Relaxed structures from a DFT study of CHC(C)O adsorbed on Rh(211) precovered with 16.9 O per nm²

They can include metastable forms and reference structures, such as a clean host or a free molecule. Learned potentials proposed many of the starting structures, and made any amorphous part.

A slab (C3HO19Rh72), relaxed in rev-vdW-DF2 with the first 36 atoms held:
95
Lattice="10.4379 0 0 -2.0876 10.227 0 0 0 25" pbc="T T F"
Rh 9.394 0.852 6
Rh 7.307 2.557 6
Rh 5.219 4.261 6
Rh 3.131 5.966 6
Rh 1.044 7.67 6
Rh -1.044 9.375 6
Rh 3.479 0 6.778
Rh 1.392 1.704 6.778
Rh -0.696 3.409 6.778
Rh 7.654 5.114 6.778
Rh 5.567 6.818 6.778
Rh 3.479 8.523 6.778
Rh 5.915 0.852 7.556
Rh 3.827 2.557 7.556
Rh 1.74 4.261 7.556
Rh -0.348 5.966 7.556
Rh 8.002 7.67 7.556
Rh 5.915 9.375 7.556
Rh 0 0 8.334
Rh 8.35 1.704 8.334
Rh 6.263 3.409 8.334
Rh 4.175 5.114 8.334
Rh 2.088 6.818 8.334
Rh 0 8.523 8.334
Rh 2.436 0.852 9.112
Rh 0.348 2.557 9.112
Rh 8.698 4.261 9.112
Rh 6.611 5.966 9.112
Rh 4.523 7.67 9.112
Rh 2.436 9.375 9.112
Rh 6.959 0 9.89
Rh 4.871 1.704 9.89
Rh 2.783 3.409 9.89
Rh 0.696 5.114 9.89
Rh -1.392 6.818 9.89
Rh 6.959 8.523 9.89
Rh 9.432 0.835 10.588
Rh 7.284 2.596 10.598
Rh 1.049 7.67 10.648
Rh 5.2 4.267 10.654
Rh 3.136 5.973 10.655
Rh -1.033 9.373 10.693
Rh 3.486 0.008 11.442
Rh 1.395 1.708 11.443
Rh 5.579 6.812 11.43
Rh 3.506 8.534 11.438
Rh -0.684 3.443 11.452
Rh 7.639 5.121 11.454
Rh 5.943 9.431 12.113
Rh 5.899 0.853 12.2
Rh 3.835 2.568 12.226
Rh 1.748 4.246 12.173
Rh -0.351 5.956 12.174
Rh 8.04 7.695 12.19
Rh 8.289 1.713 12.77
Rh 2.085 6.818 12.933
Rh 10.346 0.05 13.037
Rh 6.285 3.322 12.964
Rh 4.162 5.094 13.001
Rh 0.066 8.424 12.994
O 9.323 3.286 13.528
Rh 2.552 9.537 13.9
Rh 2.463 0.741 14.014
Rh 4.387 7.643 14.036
O 5.514 9.297 14.03
O 1.298 3.906 14.136
Rh 6.671 5.94 14.129
O 7.788 7.579 14.131
O 3.657 2.32 14.221
O -0.856 9.507 14.325
O 5.494 4.406 14.391
O 3.19 6.135 14.488
Rh 0.243 2.256 14.593
Rh -0.366 4.952 14.57
O 1.38 7.99 14.596
O 9.547 0.589 14.968
Rh 7.468 0.973 15.03
Rh 5.378 2.312 15.326
O 8.379 5.457 15.312
C 5.518 0.311 15.358
O 5.687 7.162 15.496
Rh 6.716 8.838 15.587
O 1.743 1.654 15.675
Rh 2.655 3.434 15.696
Rh -1.366 7.208 15.74
Rh 1.435 6.415 15.861
O 7.12 2.459 16.128
C 3.859 9.652 16.546
C 5.349 9.871 16.633
O 4.173 2.983 16.7
O 2.128 4.919 16.701
O 0.067 7.011 16.937
O 7.997 8.313 16.854
O 3.151 8.953 17.238
H 7.799 0.073 17.58

A slab (C3HO19Rh72), relaxed in rev-vdW-DF2 with the first 36 atoms held:
95
Lattice="10.4379 0 0 -2.0876 10.227 0 0 0 25" pbc="T T F"
Rh 9.394 0.852 6
Rh 7.307 2.557 6
Rh 5.219 4.261 6
Rh 3.131 5.966 6
Rh 1.044 7.67 6
Rh -1.044 9.375 6
Rh 3.479 0 6.778
Rh 1.392 1.704 6.778
Rh -0.696 3.409 6.778
Rh 7.654 5.114 6.778
Rh 5.567 6.818 6.778
Rh 3.479 8.523 6.778
Rh 5.915 0.852 7.556
Rh 3.827 2.557 7.556
Rh 1.74 4.261 7.556
Rh -0.348 5.966 7.556
Rh 8.002 7.67 7.556
Rh 5.915 9.375 7.556
Rh 0 0 8.334
Rh 8.35 1.704 8.334
Rh 6.263 3.409 8.334
Rh 4.175 5.114 8.334
Rh 2.088 6.818 8.334
Rh 0 8.523 8.334
Rh 2.436 0.852 9.112
Rh 0.348 2.557 9.112
Rh 8.698 4.261 9.112
Rh 6.611 5.966 9.112
Rh 4.523 7.67 9.112
Rh 2.436 9.375 9.112
Rh 6.959 0 9.89
Rh 4.871 1.704 9.89
Rh 2.783 3.409 9.89
Rh 0.696 5.114 9.89
Rh -1.392 6.818 9.89
Rh 6.959 8.523 9.89
Rh 7.311 2.566 10.636
Rh 5.225 4.288 10.65
Rh 9.393 0.828 10.713
Rh 3.151 5.961 10.682
Rh 1.074 7.669 10.7
Rh -1.009 9.379 10.652
Rh 1.393 1.679 11.443
Rh 7.664 5.12 11.401
Rh 3.474 0.007 11.458
Rh 9.709 3.38 11.489
Rh 5.566 6.825 11.465
Rh 3.478 8.526 11.481
Rh 5.93 0.91 12.117
Rh 3.812 2.606 12.131
Rh -0.365 5.974 12.126
Rh 8.029 7.674 12.06
Rh 1.684 4.287 12.165
Rh 5.873 9.332 12.203
Rh 6.294 3.48 12.92
Rh 2.156 6.756 12.986
Rh 0.017 8.496 12.991
Rh 8.325 1.555 13.11
Rh 4.188 5.114 13.067
Rh 8.27 10.14 13.176
Rh 0.219 2.442 13.867
O 7.724 7.201 13.901
Rh 4.564 7.714 13.927
O 5.629 0.985 14.039
Rh 9.025 4.46 14.006
O 3.241 2.575 14.059
O 0.788 4.352 14.059
Rh 2.44 9.562 14.145
O 7.68 3.043 14.248
Rh 2.263 0.819 14.353
Rh 6.594 5.656 14.381
O 1.414 7.941 14.472
O 5.339 4.131 14.586
O -0.881 9.344 14.585
C 9.51 1.009 14.661
O 3.004 5.765 14.708
Rh 6.812 8.707 14.87
Rh -1.348 7.324 15.347
O 3.927 8.993 15.31
Rh 7.165 0.381 15.447
Rh 4.753 2.277 15.385
Rh 2.317 3.938 15.427
O 5.719 7.117 15.433
O 1.323 2.194 15.522
O 8.314 5.513 15.527
O 3.773 0.493 15.588
Rh 1.208 6.61 15.929
C 9.39 0.886 16.203
O 6.274 1.752 16.411
C 6.591 9.869 16.49
O 3.68 3.273 16.572
O 1.63 5.079 16.809
O -0.147 7.526 16.766
O 9.714 1.771 16.979
H 6.488 9.444 17.495

A slab (C3HO19Rh72), relaxed in rev-vdW-DF2 with the first 36 atoms held:
95
Lattice="10.4379 0 0 -2.0876 10.227 0 0 0 25" pbc="T T F"
Rh 9.394 0.852 6
Rh 7.307 2.557 6
Rh 5.219 4.261 6
Rh 3.131 5.966 6
Rh 1.044 7.67 6
Rh -1.044 9.375 6
Rh 3.479 0 6.778
Rh 1.392 1.704 6.778
Rh -0.696 3.409 6.778
Rh 7.654 5.114 6.778
Rh 5.567 6.818 6.778
Rh 3.479 8.523 6.778
Rh 5.915 0.852 7.556
Rh 3.827 2.557 7.556
Rh 1.74 4.261 7.556
Rh -0.348 5.966 7.556
Rh 8.002 7.67 7.556
Rh 5.915 9.375 7.556
Rh 0 0 8.334
Rh 8.35 1.704 8.334
Rh 6.263 3.409 8.334
Rh 4.175 5.114 8.334
Rh 2.088 6.818 8.334
Rh 0 8.523 8.334
Rh 2.436 0.852 9.112
Rh 0.348 2.557 9.112
Rh 8.698 4.261 9.112
Rh 6.611 5.966 9.112
Rh 4.523 7.67 9.112
Rh 2.436 9.375 9.112
Rh 6.959 0 9.89
Rh 4.871 1.704 9.89
Rh 2.783 3.409 9.89
Rh 0.696 5.114 9.89
Rh -1.392 6.818 9.89
Rh 6.959 8.523 9.89
Rh 9.448 0.837 10.584
Rh 7.272 2.596 10.605
Rh 3.138 5.98 10.64
Rh 1.051 7.672 10.645
Rh 5.214 4.25 10.706
Rh -1.023 9.364 10.68
Rh 3.495 0.004 11.448
Rh 1.409 1.713 11.436
Rh -0.682 3.456 11.431
Rh 5.571 6.811 11.433
Rh 7.63 5.129 11.458
Rh 3.504 8.525 11.455
Rh 5.938 9.412 12.091
Rh 5.899 0.837 12.208
Rh 1.749 4.253 12.157
Rh -0.359 5.96 12.179
Rh 8.044 7.696 12.211
Rh 3.858 2.557 12.28
Rh 8.289 1.707 12.734
Rh 2.077 6.813 12.927
Rh 10.366 0.046 12.973
Rh 4.106 5.116 12.972
Rh 0.071 8.447 12.972
Rh 6.325 3.344 13.102
O 9.274 3.317 13.462
Rh 2.54 0.822 14.013
O 5.513 9.146 14.004
Rh 2.529 9.439 14.022
O 1.277 3.937 14.105
Rh 6.657 6.025 14.092
Rh 4.338 7.559 14.165
O 7.845 7.622 14.182
O 3.78 2.382 14.33
O 5.42 4.574 14.32
O -0.806 9.606 14.27
Rh 0.204 2.275 14.49
O 3.104 6.061 14.537
Rh -0.415 4.942 14.569
O 1.3 7.922 14.581
O 9.435 0.631 14.758
Rh 7.146 0.755 14.76
O 6.707 2.633 15.054
O 8.317 5.409 15.295
O 1.679 1.713 15.617
O 5.729 7.183 15.559
Rh 6.766 8.898 15.558
C 3.373 10.17 15.577
Rh 2.594 3.471 15.683
Rh -1.422 7.121 15.85
Rh 5.072 1.929 15.928
Rh 1.378 6.351 15.881
C 5.627 10.011 16.719
C 6.315 0.043 16.788
O 2.023 4.87 16.791
O 8.072 8.424 16.833
O 3.842 2.806 16.962
O 0.033 6.942 17.003
H 8.292 0.377 17.447
O 5.887 0.997 17.591

A slab (C3HO19Rh72), relaxed in rev-vdW-DF2 with the first 36 atoms held:
95
Lattice="10.4379 0 0 -2.0876 10.227 0 0 0 25" pbc="T T F"
Rh 9.394 0.852 6
Rh 7.307 2.557 6
Rh 5.219 4.261 6
Rh 3.131 5.966 6
Rh 1.044 7.67 6
Rh -1.044 9.375 6
Rh 3.479 0 6.778
Rh 1.392 1.704 6.778
Rh -0.696 3.409 6.778
Rh 7.654 5.114 6.778
Rh 5.567 6.818 6.778
Rh 3.479 8.523 6.778
Rh 5.915 0.852 7.556
Rh 3.827 2.557 7.556
Rh 1.74 4.261 7.556
Rh -0.348 5.966 7.556
Rh 8.002 7.67 7.556
Rh 5.915 9.375 7.556
Rh 0 0 8.334
Rh 8.35 1.704 8.334
Rh 6.263 3.409 8.334
Rh 4.175 5.114 8.334
Rh 2.088 6.818 8.334
Rh 0 8.523 8.334
Rh 2.436 0.852 9.112
Rh 0.348 2.557 9.112
Rh 8.698 4.261 9.112
Rh 6.611 5.966 9.112
Rh 4.523 7.67 9.112
Rh 2.436 9.375 9.112
Rh 6.959 0 9.89
Rh 4.871 1.704 9.89
Rh 2.783 3.409 9.89
Rh 0.696 5.114 9.89
Rh -1.392 6.818 9.89
Rh 6.959 8.523 9.89
Rh 9.403 0.858 10.64
Rh 7.291 2.548 10.647
Rh 5.228 4.265 10.635
Rh 3.129 5.978 10.643
Rh -1.024 9.379 10.628
Rh 1.036 7.667 10.66
Rh 3.476 0.005 11.41
Rh 1.409 1.675 11.411
Rh 9.707 3.433 11.409
Rh 7.648 5.124 11.438
Rh 5.581 6.836 11.417
Rh 3.475 8.534 11.46
Rh 1.762 4.299 12.129
Rh 8.039 7.707 12.12
Rh 3.829 2.542 12.193
Rh -0.371 5.956 12.239
Rh 5.913 9.367 12.242
Rh 5.937 0.857 12.27
Rh 8.431 1.626 12.914
Rh 6.238 3.431 12.95
Rh 10.384 0.001 12.998
Rh 4.17 5.086 12.97
Rh 1.996 6.823 12.982
Rh -0.017 8.596 13.04
Rh 0.301 2.546 13.653
Rh 4.501 7.716 13.807
O 7.661 7.448 14.014
Rh 2.567 9.41 14.045
O 1.743 3.958 14.095
Rh 8.86 4.414 14.119
O 3.667 2.225 14.155
Rh 6.45 5.841 14.166
O 5.991 0.691 14.328
O 7.63 2.798 14.315
O 3.268 6.2 14.342
O 1.287 7.993 14.417
Rh 2.235 0.89 14.536
O 5.272 4.32 14.451
O -1.028 9.586 14.504
Rh 6.619 8.791 15.181
C -0.285 3.624 15.321
Rh 7.718 1.085 15.399
Rh 0.755 5.255 15.373
Rh -1.353 6.934 15.432
O 5.521 7.181 15.379
O 7.904 5.422 15.511
O 3.881 0.107 15.629
Rh 2.792 3.251 15.737
Rh 4.929 1.705 15.892
C -0.047 2.322 15.933
C 1.362 1.918 16.167
O 9.485 1.488 16.336
O 8.078 8.328 16.297
O 5.518 9.699 16.342
O 2.181 4.74 16.642
O -0.028 6.424 16.628
O 6.531 1.843 16.763
H 1.544 1.335 17.082
O 3.95 2.698 17.163

A slab (C3HO19Rh72), relaxed in rev-vdW-DF2 with the first 36 atoms held:
95
Lattice="10.4379 0 0 -2.0876 10.227 0 0 0 25" pbc="T T F"
Rh 9.394 0.852 6
Rh 7.307 2.557 6
Rh 5.219 4.261 6
Rh 3.131 5.966 6
Rh 1.044 7.67 6
Rh -1.044 9.375 6
Rh 3.479 0 6.778
Rh 1.392 1.704 6.778
Rh -0.696 3.409 6.778
Rh 7.654 5.114 6.778
Rh 5.567 6.818 6.778
Rh 3.479 8.523 6.778
Rh 5.915 0.852 7.556
Rh 3.827 2.557 7.556
Rh 1.74 4.261 7.556
Rh -0.348 5.966 7.556
Rh 8.002 7.67 7.556
Rh 5.915 9.375 7.556
Rh 0 0 8.334
Rh 8.35 1.704 8.334
Rh 6.263 3.409 8.334
Rh 4.175 5.114 8.334
Rh 2.088 6.818 8.334
Rh 0 8.523 8.334
Rh 2.436 0.852 9.112
Rh 0.348 2.557 9.112
Rh 8.698 4.261 9.112
Rh 6.611 5.966 9.112
Rh 4.523 7.67 9.112
Rh 2.436 9.375 9.112
Rh 6.959 0 9.89
Rh 4.871 1.704 9.89
Rh 2.783 3.409 9.89
Rh 0.696 5.114 9.89
Rh -1.392 6.818 9.89
Rh 6.959 8.523 9.89
Rh 9.415 0.85 10.628
Rh 1.062 7.685 10.64
Rh 7.319 2.569 10.681
Rh 5.213 4.282 10.662
Rh 3.122 5.968 10.661
Rh -1.029 9.37 10.66
Rh 3.494 0.009 11.449
Rh 1.409 1.69 11.407
Rh 9.733 3.424 11.435
Rh 7.648 5.121 11.446
Rh 5.575 6.819 11.441
Rh 3.485 8.531 11.474
Rh 5.938 0.896 12.114
Rh 3.841 2.6 12.147
Rh -0.353 5.974 12.126
Rh 5.948 9.41 12.114
Rh 1.729 4.269 12.209
Rh 8.018 7.67 12.211
Rh 2.043 6.803 12.905
Rh 4.151 5.098 13.006
Rh -0.043 8.457 12.982
Rh -2.074 10.215 12.982
Rh 8.341 1.714 13.069
Rh 6.273 3.345 13.177
Rh 8.729 4.344 13.816
Rh 0.323 2.507 13.916
O 5.708 0.537 14.021
O 5.617 9.087 14
O 3.443 2.325 14.076
Rh 4.353 7.59 14.132
Rh 2.376 9.241 14.14
Rh 2.308 0.717 14.233
O 1.224 4.173 14.155
O 7.846 7.428 14.206
Rh 6.538 5.891 14.282
O 9.629 1.012 14.474
O 5.269 4.441 14.505
O 3.097 6.12 14.515
O 1.173 7.749 14.53
O -0.962 9.435 14.473
C 7.653 2.853 14.553
Rh 5.033 1.879 15.368
O 8.149 5.29 15.45
O 3.758 0.225 15.537
Rh 7.079 0.295 15.465
Rh 2.432 3.329 15.503
O 5.672 7.182 15.573
Rh 6.933 8.705 15.562
Rh -1.244 6.83 15.804
Rh 1.473 6.26 15.918
C 7.729 2.617 16.055
O 3.944 2.915 16.533
C 6.591 1.883 16.625
O 8.743 2.937 16.667
O 1.935 4.671 16.694
O 8.147 8.023 16.83
O 6.116 9.875 16.824
O 0.136 6.847 17.031
H 6.482 1.83 17.715

A slab (O18Rh72), relaxed in rev-vdW-DF2 with the first 36 atoms held:
90
Lattice="10.4379 0 0 -2.0876 10.227 0 0 0 25" pbc="T T F"
Rh 9.394 0.852 6
Rh 7.307 2.557 6
Rh 5.219 4.261 6
Rh 3.131 5.966 6
Rh 1.044 7.67 6
Rh -1.044 9.375 6
Rh 3.479 0 6.778
Rh 1.392 1.704 6.778
Rh -0.696 3.409 6.778
Rh 7.654 5.114 6.778
Rh 5.567 6.818 6.778
Rh 3.479 8.523 6.778
Rh 5.915 0.852 7.556
Rh 3.827 2.557 7.556
Rh 1.74 4.261 7.556
Rh -0.348 5.966 7.556
Rh 8.002 7.67 7.556
Rh 5.915 9.375 7.556
Rh 0 0 8.334
Rh 8.35 1.704 8.334
Rh 6.263 3.409 8.334
Rh 4.175 5.114 8.334
Rh 2.088 6.818 8.334
Rh 0 8.523 8.334
Rh 2.436 0.852 9.112
Rh 0.348 2.557 9.112
Rh 8.698 4.261 9.112
Rh 6.611 5.966 9.112
Rh 4.523 7.67 9.112
Rh 2.436 9.375 9.112
Rh 6.959 0 9.89
Rh 4.871 1.704 9.89
Rh 2.783 3.409 9.89
Rh 0.696 5.114 9.89
Rh -1.392 6.818 9.89
Rh 6.959 8.523 9.89
Rh 7.301 2.555 10.646
Rh 5.232 4.276 10.641
Rh -1.034 9.372 10.636
Rh 9.408 0.842 10.67
Rh 3.139 5.974 10.654
Rh 1.043 7.661 10.653
Rh 3.47 0 11.425
Rh 9.72 3.421 11.446
Rh 7.667 5.124 11.418
Rh 5.567 6.832 11.422
Rh 1.394 1.669 11.469
Rh 3.464 8.535 11.46
Rh 3.852 2.599 12.132
Rh 1.756 4.301 12.113
Rh 7.996 7.666 12.123
Rh 5.936 0.887 12.197
Rh -0.368 5.966 12.2
Rh 5.888 9.36 12.238
Rh 8.412 1.625 12.937
Rh 6.296 3.477 12.96
Rh 4.199 5.078 13.036
Rh 2.035 6.786 12.987
Rh -0.052 8.496 12.988
Rh 8.233 10.175 13.098
Rh 0.231 2.47 13.773
Rh 4.483 7.716 13.842
O 3.459 2.314 14.037
O 1.432 4.003 14.046
Rh 8.925 4.486 13.997
O 7.582 7.407 14.021
Rh 2.621 9.499 14.033
Rh 2.313 0.718 14.117
O 5.884 0.906 14.214
O 7.677 2.827 14.342
O 1.371 8.07 14.331
Rh 6.446 5.781 14.354
O 3.255 6.167 14.404
O 5.283 4.203 14.542
O -0.975 9.462 14.486
Rh 6.617 8.887 15.053
Rh 0.703 5.416 15.271
Rh 7.54 1.058 15.376
Rh -1.37 7.098 15.449
O 5.518 7.246 15.412
O 3.809 0.295 15.498
O 8.095 5.402 15.503
Rh 4.742 2.048 15.603
Rh 2.293 3.099 15.582
O 7.952 8.325 16.336
O 0.761 3.883 16.407
O 0.163 6.762 16.429
O 5.827 9.885 16.467
O 6.29 1.881 16.641
O 3.564 2.859 16.906
